Relaxed crystal structures

Sr2RhH5 (P4/nmm), relaxed in r2SCAN:
{"group": "P4/nmm", "origin": 2, "cell": {"a": 5.328, "c": 7.755}, "sites": [["Sr", "2a", 0.75, 0.25, 0], ["Sr", "2b", 0.75, 0.25, 0.5], ["Rh", "2c", 0.25, 0.25, 0.2553], ["H", "2c", 0.25, 0.25, 0.4892], ["H", "8j", 0.4718, 0.4718, 0.2422]]}

Sr2PdH4 (Cmc21), relaxed in r2SCAN:
{"group": "Cmc2_1", "cell": {"a": 5.377, "b": 9.474, "c": 8.603}, "sites": [["Sr", "4a", 0, 0.0037, 0.44], ["Sr", "4a", 0, 0.3296, 0.6976], ["Pd", "4a", 0, 0.3389, 0.2597], ["H", "4a", 0, 0.2679, 0.4349], ["H", "4a", 0, 0.1723, 0.1596], ["H", "8b", 0.26, 0.4314, 0.1909]]}

SrSiH2 (Pnma), relaxed in r2SCAN:
{"group": "Pnma", "cell": {"a": 14.796, "b": 3.977, "c": 4.285}, "sites": [["Sr", "4c", 0.3402, 0.25, 0.0378], ["Si", "4c", 0.0482, 0.25, 0.0164], ["H", "4c", 0.2547, 0.25, 0.53], ["H", "4c", 0.0523, 0.25, 0.3789]]}

Sr2CoH5 (P4/nmm), relaxed in r2SCAN:
{"group": "P4/nmm", "origin": 2, "cell": {"a": 5.217, "c": 7.526}, "sites": [["Sr", "2a", 0.75, 0.25, 0], ["Sr", "2b", 0.75, 0.25, 0.5], ["Co", "2c", 0.25, 0.25, 0.2597], ["H", "2c", 0.25, 0.25, 0.4787], ["H", "8j", 0.4616, 0.4616, 0.2428]]}
